Relaxed point defects in YGa2 (P6/mmm)

Each is one defect in a periodic cell, named by the atoms that it adds and removes. Nearby atoms may have rearranged, and its site needn't be the most stable one. Unless it was free, the lattice is the bulk crystal's, which may come from another functional.

Na in place of one Y atom (Ga32NaY15), relaxed in r2SCAN:
48
Lattice="-6.2637 3.6163 -8.2704 2.0879 -10.849 0 4.1758 -21.698 16.5408" pbc="T T T"
Ga -4.175 -2.411 -6.219
Ga -4.175 -4.812 -6.145
Y -2.088 -3.616 -4.135
Y -4.175 0.002 -4.135
Ga -2.087 -13.261 -2.052
Ga -0.001 -9.643 -2.052
Ga -2.084 -8.44 -2.092
Ga -2.09 -6.03 -2.064
Ga -4.177 -4.825 -2.064
Ga -2.096 -1.212 -2.126
Y -2.116 -10.85 0
Y -0.014 -7.208 0
Y -2.099 -3.635 0
Na 0 0 0
Ga -0.002 -16.879 2.064
Ga -2.089 -15.674 2.064
Ga -2.087 -13.261 2.052
Ga 2.087 -13.27 2.126
Ga -0.008 -12.061 2.126
Ga -0.001 -9.643 2.052
Ga -2.084 -8.44 2.092
Ga -0.001 -4.821 2.052
Y 0 -14.465 4.135
Y -2.087 -10.847 4.135
Y 2.088 -10.849 4.112
Y -0.001 -7.235 4.135
Ga 0.008 -16.87 6.145
Ga -2.087 -15.661 6.145
Ga 0.001 -24.109 6.219
Ga 2.084 -20.49 6.179
Ga 0.001 -19.288 6.219
Ga 2.087 -15.67 6.219
Ga 2.089 -13.256 6.206
Ga 0.002 -12.052 6.206
Y 0.014 -21.723 8.27
Y 2.116 -18.081 8.27
Y 0.011 -14.447 8.27
Y 2.088 -10.849 8.27
Ga 4.177 -24.105 10.334
Ga 2.09 -22.901 10.334
Ga 0.001 -19.288 10.322
Ga 2.087 -15.67 10.322
Ga 2.096 -27.719 10.396
Ga 2.084 -20.49 10.362
Y 4.176 -21.698 12.429
Y 2.087 -18.084 12.406
Ga 4.175 -24.119 14.415
Ga 4.175 -26.519 14.489
